Relaxed structures: P63/m Si3N4(10-10) on F-43m AlAs(110)

4 cells of Si3N4(10-10) on 4 of AlAs(110), with [1-21-3] along [1-10]; the film is strained by +4.5% and −1.5% in the plane and −0.7% along its normal. The learned potential PET-MAD placed the film on the substrate, for up to three pairs of terminations. DFT then relaxed up to 6 Å on each side of the interface, with the rest of the substrate held and the rest of the film rigid, and the same atoms of each slab alone.

The strained slab of P63/m Si3N4(10-10) alone (96 N and 72 Si atoms), relaxed in r2SCAN+rVV10:
168
Lattice="-8.0146 0 0 -4.0073 -11.3344 0 0 0 30.72" pbc="T T F"
N -9.486 -10.336 6.643
N -5.823 -8.631 6.574
N -8.485 -7.502 6.643
N -4.821 -5.797 6.574
N -7.483 -4.669 6.643
N -3.819 -2.964 6.574
N -6.481 -1.835 6.643
N -2.817 -0.13 6.574
Si -5.737 -10.258 7.073
Si -4.734 -7.424 7.073
Si -3.733 -4.591 7.073
Si -2.731 -1.757 7.073
N -4.187 -10.853 7.287
N -3.185 -8.02 7.287
N -2.183 -5.186 7.287
N -1.181 -2.353 7.287
Si -8.252 -10.921 7.489
Si -10.781 -9.771 7.463
Si -7.25 -8.088 7.489
Si -9.779 -6.937 7.463
Si -6.249 -5.254 7.489
Si -8.777 -4.104 7.463
Si -5.247 -2.42 7.488
Si -7.776 -1.27 7.463
N -7.23 -9.692 8.449
N -6.228 -6.859 8.448
N -5.227 -4.025 8.449
N -4.225 -1.191 8.449
N -10.41 -9.891 9.177
N -9.409 -7.058 9.177
N -8.407 -4.224 9.177
N -7.405 -1.391 9.177
Si -9.843 -8.5 10.035
Si -8.841 -5.667 10.035
Si -7.839 -2.833 10.035
Si -6.838 0.001 10.035
Si -7.091 -9.713 10.242
Si -6.089 -6.879 10.242
Si -5.087 -4.046 10.242
Si -4.085 -1.212 10.242
N -5.803 -8.58 10.655
N -4.801 -5.747 10.655
N -3.799 -2.913 10.655
N -2.797 -0.08 10.655
N -8.523 -9.082 10.994
N -7.522 -6.248 10.994
N -6.52 -3.415 10.994
N -5.518 -0.581 10.994
N -4.123 -10.824 11.052
N -3.121 -7.99 11.052
N -2.119 -5.157 11.052
N -1.117 -2.323 11.052
Si -4.358 -9.141 11.464
Si -3.356 -6.307 11.464
Si -2.354 -3.474 11.464
Si -1.352 -0.64 11.464
Si -8.759 -9.019 12.72
Si -7.757 -6.186 12.72
Si -6.756 -3.352 12.72
Si -5.754 -0.518 12.72
N -9.992 -10.168 13.209
N -4.549 -9.083 13.182
N -8.991 -7.335 13.209
N -3.547 -6.25 13.182
N -7.989 -4.501 13.209
N -2.545 -3.416 13.182
N -6.987 -1.667 13.209
N -1.543 -0.582 13.182
N -7.283 -9.608 13.414
N -6.281 -6.774 13.414
N -5.279 -3.941 13.414
N -4.277 -1.107 13.414
Si -7.021 -11.303 13.851
Si -6.02 -8.469 13.851
Si -5.018 -5.636 13.851
Si -4.016 -2.802 13.851
Si -11.296 -9.635 14.221
Si -10.294 -6.801 14.221
Si -9.292 -3.968 14.221
Si -8.29 -1.134 14.221
N -11.767 -11.061 15.142
N -10.765 -8.227 15.142
N -9.763 -5.394 15.142
N -8.761 -2.56 15.142
N -5.859 -8.516 15.576
N -4.857 -5.683 15.576
N -3.855 -2.849 15.576
N -2.853 -0.015 15.576
Si -6.329 -9.944 16.497
Si -5.327 -7.11 16.497
Si -4.326 -4.276 16.497
Si -3.324 -1.443 16.497
Si -11.606 -11.11 16.866
Si -10.604 -8.276 16.866
Si -9.603 -5.443 16.866
Si -8.601 -2.609 16.866
N -10.342 -9.973 17.302
N -9.34 -7.139 17.302
N -8.338 -4.305 17.302
N -7.336 -1.472 17.302
N -5.062 -10.498 17.538
N -7.632 -9.41 17.512
N -4.061 -7.664 17.538
N -6.63 -6.576 17.512
N -3.059 -4.831 17.538
N -5.629 -3.743 17.512
N -2.057 -1.997 17.538
N -4.627 -0.909 17.512
Si -8.866 -10.558 18
Si -7.864 -7.724 18
Si -6.862 -4.891 18
Si -5.861 -2.057 18
Si -5.253 -10.436 19.256
Si -4.251 -7.602 19.256
Si -3.249 -4.769 19.256
Si -2.247 -1.935 19.256
N -9.102 -10.494 19.729
N -5.486 -8.753 19.673
N -8.1 -7.66 19.729
N -4.484 -5.919 19.673
N -7.098 -4.827 19.729
N -3.482 -3.086 19.673
N -6.096 -1.993 19.729
N -2.48 -0.252 19.673
N -11.825 -10.997 20.066
N -10.823 -8.164 20.066
N -9.822 -5.33 20.066
N -8.82 -2.496 20.066
Si -10.538 -9.864 20.472
Si -9.536 -7.03 20.472
Si -8.535 -4.196 20.472
Si -7.533 -1.363 20.472
Si -7.781 -11.077 20.682
Si -6.779 -8.243 20.682
Si -5.777 -5.41 20.682
Si -4.776 -2.576 20.682
N -7.213 -9.686 21.541
N -6.211 -6.853 21.541
N -5.209 -4.019 21.541
N -4.207 -1.185 21.541
N -10.4 -9.883 22.269
N -9.398 -7.05 22.269
N -8.397 -4.216 22.269
N -7.395 -1.383 22.269
Si -6.836 -9.808 23.248
Si -9.373 -8.656 23.234
Si -5.835 -6.974 23.248
Si -8.371 -5.823 23.234
Si -4.833 -4.141 23.248
Si -7.369 -2.989 23.234
Si -3.831 -1.307 23.248
Si -6.367 -0.156 23.234
N -5.42 -8.726 23.435
N -4.418 -5.892 23.435
N -3.416 -3.058 23.435
N -2.414 -0.225 23.435
Si -3.862 -9.325 23.621
Si -2.86 -6.491 23.621
Si -1.858 -3.658 23.621
Si -0.856 -0.824 23.621
N -11.804 -10.947 24.141
N -8.131 -9.237 24.077
N -10.802 -8.113 24.141
N -7.129 -6.403 24.077
N -9.8 -5.28 24.141
N -6.127 -3.57 24.077
N -8.799 -2.446 24.141
N -5.125 -0.736 24.077
